Relaxed crystal structures

InZr4Te8 (R-3m), relaxed in r2SCAN+rVV10:
{"group": "R-3m", "cell": {"a": 7.993, "c": 23.011}, "sites": [["In", "3a", 0, 0, 0], ["Zr", "3b", 0, 0, 0.5], ["Zr", "9d", 0.5, 0, 0.5], ["Te", "6c", 0, 0, 0.2439], ["Te", "18h", 0.1651, 0.8349, 0.5775]]}
